Relaxed structures from a DFT study of the etch step HCl(g) → Cl (on 1 Mo) + H (on 2 Mo) (HCl splitting its H-Cl bond, starting over Mo and S) on monolayer MoS2, with one top S in 16 missing

They can include metastable forms and reference structures, such as a clean host or a free molecule. Learned potentials proposed many of the starting structures, and made any amorphous part.

A slab (ClHMo16S31), relaxed in r2SCAN+rVV10 with the first atom held:
49
Lattice="12.6927 0 0 -6.3464 10.9922 0 0 0 20" pbc="T T F"
S 1.587 0.916 6.052
S 6.331 9.177 6.008
S 4.748 0.935 6.101
S 7.914 0.935 6.101
S 11.075 0.916 6.052
S -0.016 3.678 6.078
S 3.167 3.675 6.091
S 6.331 3.677 6.101
S 9.495 3.675 6.091
S -1.605 6.43 6.078
S 1.574 6.43 6.078
S 4.767 6.424 6.053
S 7.895 6.424 6.052
S -3.195 9.199 6.052
S -0.016 9.188 6.091
S 3.164 9.199 6.052
Mo -0.016 1.817 7.608
Mo 3.152 1.838 7.645
Mo 9.51 1.838 7.645
Mo -1.607 4.594 7.634
Mo 1.576 4.594 7.634
Mo 4.751 4.607 7.645
Mo 7.911 4.607 7.645
Mo -3.217 7.361 7.609
Mo -0.016 7.351 7.634
Mo 3.186 7.361 7.609
Mo 6.331 7.396 7.572
Mo -4.819 10.068 7.571
Mo -1.614 10.093 7.645
Mo 1.583 10.093 7.645
Mo 4.788 10.068 7.571
Mo 6.331 1.849 7.66
S 1.527 0.863 9.164
S 4.734 0.927 9.209
S 7.928 0.927 9.209
S 11.135 0.863 9.164
S -0.016 3.658 9.174
S 3.154 3.683 9.198
S 6.331 3.693 9.209
S 9.508 3.683 9.198
S -1.622 6.44 9.174
S 1.591 6.44 9.174
S 4.782 6.502 9.164
S 7.879 6.501 9.164
S -3.271 9.174 9.164
S -0.016 9.173 9.198
S 3.24 9.174 9.164
H 6.331 9.175 10.303
Cl 6.329 9.174 11.596

A slab (ClHMo16S31), relaxed in r2SCAN+rVV10 with the first atom held:
49
Lattice="12.6927 0 0 -6.3464 10.9922 0 0 0 20" pbc="T T F"
S 1.587 0.916 6.052
S 6.331 9.179 6.002
S 4.748 0.936 6.101
S 7.913 0.937 6.101
S 11.074 0.917 6.052
S -0.017 3.681 6.075
S 3.168 3.677 6.094
S 6.331 3.679 6.1
S 9.493 3.677 6.09
S -1.604 6.432 6.077
S 1.572 6.433 6.075
S 4.769 6.427 6.052
S 7.894 6.426 6.052
S -3.196 9.202 6.052
S -0.016 9.191 6.091
S 3.165 9.202 6.051
Mo -0.016 1.82 7.607
Mo 3.153 1.835 7.645
Mo 9.509 1.84 7.644
Mo -1.608 4.596 7.633
Mo 1.572 4.599 7.633
Mo 4.754 4.611 7.645
Mo 7.91 4.609 7.644
Mo -3.216 7.363 7.607
Mo -0.016 7.353 7.633
Mo 3.185 7.363 7.606
Mo 6.331 7.402 7.571
Mo -4.824 10.067 7.57
Mo -1.614 10.096 7.645
Mo 1.583 10.096 7.644
Mo 4.792 10.068 7.569
Mo 6.33 1.852 7.66
S 1.523 0.862 9.163
S 4.735 0.928 9.21
S 7.928 0.929 9.208
S 11.137 0.864 9.162
S -0.018 3.661 9.173
S 3.152 3.684 9.189
S 6.333 3.695 9.21
S 9.507 3.685 9.197
S -1.622 6.442 9.172
S 1.59 6.443 9.173
S 4.784 6.509 9.162
S 7.879 6.506 9.163
S -3.274 9.174 9.163
S -0.016 9.175 9.198
S 3.243 9.175 9.162
H 3.87 4.199 11.447
Cl 4.485 4.606 12.504

A slab (ClHMo16S31), relaxed in r2SCAN+rVV10 with the first atom held:
49
Lattice="12.6927 0 0 -6.3464 10.9922 0 0 0 20" pbc="T T F"
S 1.587 0.916 6.052
S 7.964 0.862 6.145
S -0.005 3.606 6.13
S 3.179 3.638 6.11
S 6.369 3.625 6.145
S -1.585 6.343 6.13
S 1.603 6.36 6.131
S -3.121 9.065 6.051
S 0.034 9.085 6.11
S 11.105 0.81 6.179
S 4.782 0.868 6.159
S 9.519 3.601 6.164
S 4.797 6.377 6.187
S 7.894 6.37 6.178
S 3.214 9.117 6.185
S 6.332 9.09 6.191
Mo -4.69 10.053 7.516
Mo 0.016 1.765 7.677
Mo 3.128 1.813 7.653
Mo 6.402 1.803 7.698
Mo 9.532 1.763 7.723
Mo -1.576 4.524 7.696
Mo 1.588 4.527 7.682
Mo 4.759 4.507 7.7
Mo 7.933 4.532 7.723
Mo -3.169 7.282 7.676
Mo 0.009 7.264 7.682
Mo 3.169 7.265 7.716
Mo -1.574 9.952 7.651
Mo 1.577 10.018 7.699
Mo 6.337 7.298 7.787
Mo 4.78 9.989 7.787
S 4.744 0.844 9.096
S 1.576 0.791 9.192
S 0.01 3.596 9.238
S 3.151 3.603 9.244
S -1.586 6.362 9.237
S -3.233 9.119 9.192
S -0.011 9.08 9.244
S 7.947 0.851 9.268
S 11.134 0.875 9.278
S 6.352 3.615 9.269
S 9.538 3.612 9.262
S 1.574 6.343 9.251
S 4.731 6.312 9.272
S 7.966 6.364 9.278
S 3.124 9.092 9.274
Cl 6.061 8.935 9.691
H 4.725 0.835 10.452

A slab (ClHMo16S31), relaxed in r2SCAN+rVV10 with the first atom held:
49
Lattice="12.6927 0 0 -6.3464 10.9922 0 0 0 20" pbc="T T F"
S 1.587 0.916 6.052
S 11.07 0.931 6.016
S -0.021 3.677 6.041
S 4.75 0.923 6.073
S 7.904 0.9 6.097
S 3.162 3.681 6.066
S 6.319 3.669 6.082
S 9.485 3.669 6.055
S -1.614 6.428 6.061
S 1.578 6.443 6.091
S 4.731 6.439 6.101
S 7.886 6.418 6.069
S -3.189 9.182 6.062
S -0.005 9.176 6.1
S 3.122 9.177 6.102
S 6.357 9.159 6.069
Mo 4.748 10.097 7.518
Mo -0.019 1.833 7.583
Mo 3.158 1.844 7.62
Mo 6.322 1.835 7.641
Mo 9.498 1.84 7.612
Mo -1.615 4.584 7.605
Mo 1.557 4.58 7.612
Mo 4.734 4.592 7.639
Mo 7.913 4.586 7.625
Mo -3.207 7.341 7.617
Mo -0.037 7.332 7.635
Mo 6.327 7.339 7.632
Mo -4.759 10.09 7.616
Mo -1.615 10.085 7.634
Mo 3.131 7.369 7.691
Mo 1.564 10.061 7.703
S 11.08 0.89 9.125
S 1.562 0.937 9.154
S 4.731 0.927 9.19
S 7.919 0.948 9.203
S -0.035 3.651 9.156
S 3.14 3.671 9.177
S 6.327 3.673 9.187
S 9.506 3.666 9.169
S -1.629 6.407 9.173
S 1.534 6.389 9.189
S 4.744 6.412 9.202
S 7.913 6.414 9.175
S -3.199 9.165 9.182
S -0.061 9.153 9.206
Cl 6.302 9.183 9.259
S 2.987 9.075 9.443
H 2.05 8.519 10.332
